Relaxed structures from a DFT study of these cases:
- Ir (Fm-3m)
- pseudomorphic Ir on W(100)

They can include metastable forms and reference structures, such as a clean host or a free molecule. Learned potentials proposed many of the starting structures, and made any amorphous part.

Whole layers (IrW10, net moment 1.1 μB), relaxed in r2SCAN+rVV10 with the first 2 atoms held:
11
Lattice="3.1616 0 0 0 3.1616 0 0 0 36.2" pbc="T T F"
W 0 0 2
W 1.581 1.581 3.581
W 0 0 5.149
W 1.581 1.581 6.739
W 0 0 8.302
W 1.581 1.581 9.9
W 0 0 11.457
W 1.581 1.581 13.067
W 0 0 14.621
W 1.581 1.581 16.246
Ir 0 0 17.499

Whole layers (IrW10), relaxed in PBEsol with the first 2 atoms held:
11
Lattice="3.1545 0 0 0 3.1545 0 0 0 36.1185" pbc="T T F"
W 0 0 1.996
W 1.577 1.577 3.573
W 0 0 5.133
W 1.578 1.578 6.722
W 0 0 8.281
W 1.578 1.578 9.874
W 0 0 11.426
W 1.577 1.577 13.036
W 0 0 14.583
W 1.577 1.577 16.201
Ir 0 0 17.456

Whole layers (IrW10), relaxed in rev-vdW-DF2 with the first 2 atoms held:
11
Lattice="3.172 0 0 0 3.172 0 0 0 36.3191" pbc="T T F"
W 0 0 2.007
W 1.586 1.586 3.593
W 0 0 5.163
W 1.586 1.586 6.76
W 0 0 8.328
W 1.586 1.586 9.93
W 0 0 11.489
W 1.586 1.586 13.108
W 0 0 14.664
W 1.586 1.586 16.29
Ir 0 0 17.561

Whole layers (IrW10), relaxed in RPBE with the first 2 atoms held:
11
Lattice="3.1975 0 0 0 3.1975 0 0 0 36.6112" pbc="T T F"
W 0 0 2.023
W 1.599 1.599 3.621
W 0 0 5.207
W 1.599 1.599 6.815
W 0 0 8.395
W 1.599 1.599 10.011
W 0 0 11.583
W 1.599 1.599 13.213
W 0 0 14.783
W 1.599 1.599 16.424
Ir 0 0 17.697

Whole layers (Ir2W10, net moment 0.8 μB), relaxed in r2SCAN+rVV10 with the first 2 atoms held:
12
Lattice="3.1616 0 0 0 3.1616 0 0 0 36.2" pbc="T T F"
W 0 0 2
W 1.581 1.581 3.581
W 0 0 5.151
W 1.581 1.581 6.733
W 0 0 8.306
W 1.581 1.581 9.892
W 0 0 11.458
W 1.581 1.581 13.052
W 0 0 14.614
W 1.581 1.581 16.228
Ir 0 0 17.505
Ir 1.581 1.581 18.881

Whole layers (Ir2W10), relaxed in PBEsol with the first 2 atoms held:
12
Lattice="3.1545 0 0 0 3.1545 0 0 0 36.1185" pbc="T T F"
W 0 0 1.996
W 1.577 1.577 3.573
W 0 0 5.137
W 1.577 1.577 6.718
W 0 0 8.288
W 1.577 1.577 9.871
W 0 0 11.433
W 1.578 1.578 13.027
W 0 0 14.588
W 1.578 1.578 16.197
Ir 0.001 0.001 17.48
Ir 1.578 1.578 18.85

Whole layers (Ir2W10), relaxed in rev-vdW-DF2 with the first 2 atoms held:
12
Lattice="3.172 0 0 0 3.172 0 0 0 36.3191" pbc="T T F"
W 0 0 2.007
W 1.586 1.586 3.593
W 0 0 5.168
W 1.586 1.586 6.757
W 0 0 8.335
W 1.586 1.586 9.927
W 0 0 11.497
W 1.586 1.586 13.101
W 0 0 14.668
W 1.586 1.586 16.289
Ir 0 0 17.572
Ir 1.586 1.586 18.971

Whole layers (Ir2W10), relaxed in RPBE with the first 2 atoms held:
12
Lattice="3.1975 0 0 0 3.1975 0 0 0 36.6112" pbc="T T F"
W 0 0 2.023
W 1.599 1.599 3.621
W 0 0 5.212
W 1.599 1.599 6.812
W 0 0 8.403
W 1.599 1.599 10.009
W 0 0 11.592
W 1.599 1.599 13.208
W 0 0 14.786
W 1.599 1.599 16.425
Ir 0 0 17.709
Ir 1.599 1.599 19.116

Whole layers (Ir3W10, net moment 1.9 μB), relaxed in r2SCAN+rVV10 with the first 2 atoms held:
13
Lattice="3.1616 0 0 0 3.1616 0 0 0 36.2" pbc="T T F"
W 0 0 2
W 1.581 1.581 3.581
W 0 0 5.15
W 1.581 1.581 6.738
W 0 0 8.307
W 1.581 1.581 9.899
W 0 0 11.464
W 1.581 1.581 13.061
W 0 0 14.627
W 1.581 1.581 16.236
Ir 0 0 17.515
Ir 1.581 1.581 19.084
Ir 0 0 20.322

Whole layers (Ir3W10), relaxed in PBEsol with the first 2 atoms held:
13
Lattice="3.1545 0 0 0 3.1545 0 0 0 36.1185" pbc="T T F"
W 0 0 1.995
W 1.577 1.577 3.573
W 0 0 5.134
W 1.577 1.577 6.721
W 0 0 8.285
W 1.577 1.577 9.872
W 0 0 11.434
W 1.577 1.577 13.029
W 0 0 14.593
W 1.577 1.577 16.192
Ir 0 0 17.479
Ir 1.577 1.577 19.016
Ir 3.154 3.154 20.257

Whole layers (Ir3W10), relaxed in rev-vdW-DF2 with the first 2 atoms held:
13
Lattice="3.172 0 0 0 3.172 0 0 0 36.3191" pbc="T T F"
W 0 0 2.007
W 1.586 1.586 3.593
W 0 0 5.164
W 1.586 1.586 6.76
W 0 0 8.332
W 1.586 1.586 9.929
W 0 0 11.498
W 1.586 1.586 13.105
W 0 0 14.67
W 1.586 1.586 16.295
Ir 0 0 17.549
Ir 1.586 1.586 19.185
Ir 0 0 20.433

Whole layers (Ir3W10), relaxed in RPBE with the first 2 atoms held:
13
Lattice="3.1975 0 0 0 3.1975 0 0 0 36.6112" pbc="T T F"
W 0 0 2.023
W 1.599 1.599 3.621
W 0 0 5.208
W 1.599 1.599 6.814
W 0 0 8.399
W 1.599 1.599 10.009
W 0.001 0.001 11.589
W 1.599 1.599 13.209
W 0.001 0.001 14.784
W 1.6 1.6 16.428
Ir 0.001 0.001 17.682
Ir 1.599 1.599 19.36
Ir 0 0 20.599

Whole layers (IrW10, net moment 0.8 μB), relaxed in r2SCAN+rVV10 with the first 2 atoms held:
11
Lattice="3.1616 0 0 0 3.1616 0 0 0 36.2" pbc="T T F"
W 0 0 2
W 1.581 1.581 3.581
W 0 0 5.154
W 1.581 1.581 6.74
W 0 0 8.313
W 1.581 1.581 9.903
W 0 0 11.463
W 1.581 1.581 13.074
W 0 0 14.589
Ir 1.581 1.581 16.227
W 0 0 17.382

Whole layers (IrW10), relaxed in PBEsol with the first 2 atoms held:
11
Lattice="3.1545 0 0 0 3.1545 0 0 0 36.1185" pbc="T T F"
W 0 0 1.996
W 1.577 1.577 3.573
W 0 0 5.136
W 1.577 1.577 6.719
W 0 0 8.286
W 1.578 1.578 9.871
W 0.001 0.001 11.428
W 1.578 1.578 13.033
W 0.001 0.001 14.546
Ir 1.578 1.578 16.187
W 0.001 0.001 17.369

Whole layers (IrW10), relaxed in rev-vdW-DF2 with the first 2 atoms held:
11
Lattice="3.172 0 0 0 3.172 0 0 0 36.3191" pbc="T T F"
W 0 0 2.007
W 1.586 1.586 3.593
W 0 0 5.166
W 1.586 1.586 6.758
W 0 0 8.333
W 1.586 1.586 9.928
W 0 0 11.493
W 1.586 1.586 13.109
W 0 0 14.624
Ir 1.586 1.586 16.289
W 0 0 17.478

Whole layers (IrW10), relaxed in RPBE with the first 2 atoms held:
11
Lattice="3.1975 0 0 0 3.1975 0 0 0 36.6112" pbc="T T F"
W 0 0 2.023
W 1.599 1.599 3.621
W 0 0 5.211
W 1.599 1.599 6.813
W 0 0 8.401
W 1.599 1.599 10.008
W 0 0 11.585
W 1.599 1.599 13.213
W 0 0 14.745
Ir 1.599 1.599 16.418
W 0 0 17.594
